Relaxed structures from a DFT study of C at the coincidence interface of Cu(111) with β-Si3N4(0001)

They can include metastable forms and reference structures, such as a clean host or a free molecule. Learned potentials proposed many of the starting structures, and made any amorphous part.

A slab (CCu60N32Si24), relaxed in r2SCAN with the first 23 atoms held:
117
Lattice="7.5849 0 0 -3.7924 6.5687 0 0 0 37.65" pbc="T T F"
N 2.398 0.211 15.464
N 6.218 1.977 15.464
Si 0.215 2.674 15.516
N 0.006 4.386 15.549
N 2.779 4.402 15.464
Si -1.581 5.061 15.516
Si 1.384 5.423 15.516
Si 2.376 1.151 16.909
Si 5.415 1.488 16.909
N 1.024 2.183 16.947
N 3.798 2.197 16.91
Si 3.604 3.951 16.909
N -2.411 4.607 16.947
N 1.406 6.37 16.947
Cu 0.073 2.856 18.585
Cu -1.353 5.094 18.585
Cu 1.298 5.21 18.585
Cu 3.698 0.677 18.944
Cu 5.165 2.87 18.944
Cu 2.532 3.043 18.944
Cu 1.276 0.68 18.962
Cu 6.373 0.77 18.962
Cu 3.747 5.14 18.962
N 0.006 4.386 6.497
N 2.367 0.26 6.712
N 6.191 1.925 6.712
N 2.837 4.405 6.712
Si -0.025 2.71 6.967
Si 1.473 5.197 6.967
Si -1.43 5.251 6.967
Si 2.404 1.184 8.116
Si 5.373 1.495 8.116
Si 3.619 3.911 8.116
N 3.798 2.196 8.157
N 1.031 2.269 8.218
N -2.34 4.557 8.218
N 1.327 6.332 8.218
N 2.35 0.248 9.641
N 6.21 1.916 9.641
N 0.006 4.386 9.644
N 2.835 4.425 9.64
Si 0.184 2.659 9.695
Si -1.579 5.095 9.695
Si 1.413 5.404 9.695
Si 2.412 1.17 11.101
Si 5.38 1.509 11.101
N 1.013 2.193 11.132
N 3.798 2.196 11.111
Si 3.603 3.91 11.101
N -2.397 4.611 11.132
N 1.402 6.355 11.132
N 2.387 0.226 12.563
N 6.211 1.96 12.563
Si 0.203 2.672 12.588
N 0.006 4.386 12.589
N 2.797 4.404 12.563
Si -1.577 5.072 12.588
Si 1.392 5.414 12.588
Si 2.409 1.169 14.017
Si 5.383 1.507 14.017
N 1.01 2.185 14.038
N 3.798 2.196 14.044
Si 3.603 3.913 14.017
N -2.403 4.617 14.038
N 1.41 6.357 14.038
Cu 0.004 4.388 20.646
Cu 5.051 0.002 20.927
Cu -1.217 2.216 20.944
Cu 1.267 2.21 20.929
Cu -2.51 4.384 20.926
Cu 2.492 4.417 20.937
Cu -1.267 6.53 20.94
Cu 0.005 0.009 20.98
Cu 3.798 2.2 20.964
Cu 0.001 1.475 23.008
Cu 2.522 1.458 22.995
Cu 5.064 1.47 22.998
Cu -1.251 3.672 22.96
Cu 1.243 3.67 22.955
Cu 3.783 3.674 22.988
Cu -2.528 5.848 23.003
Cu -0.001 5.831 22.954
Cu 2.52 5.854 23.001
Cu -0.005 2.939 25.045
Cu 2.518 2.933 25.035
Cu 5.047 2.94 25.035
Cu -1.275 5.127 25.04
Cu 1.256 5.128 25.039
Cu 1.252 0.744 25.075
Cu 3.789 0.732 25.051
Cu 6.314 0.74 25.075
Cu 3.788 5.139 25.06
Cu 2.515 0.004 27.131
Cu 5.047 0.003 27.14
Cu -1.268 2.207 27.103
Cu 1.244 2.208 27.111
Cu 3.781 2.194 27.109
Cu -0.014 4.432 27.073
Cu 2.536 4.395 27.091
Cu 5.024 4.396 27.104
Cu -0.012 0.044 27.179
Cu 2.456 1.443 29.136
Cu 5.099 1.447 29.137
Cu -1.236 3.736 29.076
Cu 1.203 3.738 29.073
Cu 3.774 3.586 29.226
Cu -2.544 5.806 29.189
Cu 2.519 5.801 29.185
Cu -0.016 1.593 29.348
Cu -0.014 5.91 29.324
Cu 1.955 2.889 31.133
Cu 5.6 2.893 31.142
Cu 6.308 0.549 31.178
Cu 1.24 0.554 31.183
Cu 3.78 1.212 31.189
Cu 3.782 4.994 31.23
C 3.776 3.126 31.506

A slab (CCu60N32Si24, net moment 0.1 μB), relaxed in r2SCAN with the first 23 atoms held:
117
Lattice="7.5849 0 0 -3.7924 6.5687 0 0 0 37.65" pbc="T T F"
N 2.398 0.211 15.464
N 6.218 1.977 15.464
Si 0.215 2.674 15.516
N 0.006 4.386 15.549
N 2.779 4.402 15.464
Si -1.581 5.061 15.516
Si 1.384 5.423 15.516
Si 2.376 1.151 16.909
Si 5.415 1.488 16.909
N 1.024 2.183 16.947
N 3.798 2.197 16.91
Si 3.604 3.951 16.909
N -2.411 4.607 16.947
N 1.406 6.37 16.947
Cu 0.073 2.856 18.585
Cu -1.353 5.094 18.585
Cu 1.298 5.21 18.585
Cu 3.698 0.677 18.944
Cu 5.165 2.87 18.944
Cu 2.532 3.043 18.944
Cu 1.276 0.68 18.962
Cu 6.373 0.77 18.962
Cu 3.747 5.14 18.962
C 1.442 1.201 5.882
N 0.1 4.235 6.436
N 2.207 0.526 6.575
Si -1.635 4.048 6.671
N 6.23 2.266 6.849
Si 0.349 2.504 6.775
N 2.807 4.41 6.75
Si 1.405 5.154 6.966
Si 2.436 1.218 8.229
Si 5.379 1.552 8.168
N 3.806 2.227 8.154
Si 3.59 3.964 8.152
N -2.357 4.562 8.18
N 1.314 6.383 8.164
N 1.043 2.201 8.313
N 2.404 0.222 9.642
N 0.023 4.39 9.608
Si -1.567 5.071 9.622
N 6.206 1.93 9.666
Si 0.186 2.669 9.705
N 2.825 4.466 9.655
Si 1.396 5.437 9.678
Si 2.411 1.169 11.114
Si 5.37 1.52 11.121
N 1.006 2.18 11.142
N 3.788 2.212 11.098
Si 3.611 3.934 11.103
N -2.382 4.619 11.097
N 1.388 6.369 11.127
N 2.393 0.224 12.564
N 6.205 1.967 12.572
Si 0.203 2.669 12.595
N 0.01 4.383 12.575
N 2.805 4.42 12.561
Si -1.574 5.069 12.571
Si 1.39 5.418 12.584
Si 2.409 1.168 14.022
Si 5.379 1.509 14.025
N 1.01 2.183 14.038
N 3.795 2.2 14.036
Si 3.606 3.919 14.019
N -2.398 4.618 14.027
N 1.406 6.357 14.034
Cu 0.005 4.387 20.653
Cu -1.215 2.215 20.941
Cu 1.266 2.21 20.926
Cu -2.511 4.383 20.926
Cu 2.494 4.416 20.94
Cu -1.266 6.528 20.94
Cu 1.258 6.567 20.927
Cu 0.004 0.008 20.981
Cu 3.797 2.197 20.958
Cu 0.002 1.477 23.006
Cu 2.522 1.46 22.987
Cu 5.067 1.471 22.989
Cu -1.251 3.67 22.96
Cu 1.245 3.669 22.956
Cu 3.783 3.669 22.988
Cu -2.527 5.843 23.007
Cu -0.002 5.831 22.959
Cu 2.52 5.85 23.005
Cu 3.792 0.737 25.037
Cu -0.002 2.937 25.05
Cu 2.516 2.93 25.035
Cu 5.053 2.938 25.037
Cu 1.253 5.12 25.049
Cu 1.254 0.742 25.062
Cu 6.319 0.737 25.062
Cu -1.266 5.116 25.051
Cu 3.79 5.125 25.061
Cu 2.519 0.012 27.103
Cu 5.047 0.011 27.11
Cu 7.575 0.013 27.141
Cu -1.272 2.205 27.1
Cu 1.253 2.206 27.111
Cu 3.782 2.202 27.096
Cu -2.535 4.394 27.112
Cu -0.01 4.392 27.124
Cu 2.517 4.394 27.1
Cu 2.497 1.465 29.137
Cu 5.06 1.466 29.137
Cu 3.777 3.684 29.137
Cu -0.016 1.512 29.185
Cu -1.263 3.674 29.186
Cu 1.235 3.676 29.188
Cu -2.511 5.839 29.184
Cu -0.015 5.836 29.186
Cu 2.483 5.834 29.187
Cu 1.248 0.745 31.134
Cu 6.308 0.742 31.136
Cu 3.779 0.787 31.123
Cu 2.553 2.912 31.124
Cu 5.005 2.912 31.123
Cu 3.782 5.126 31.135
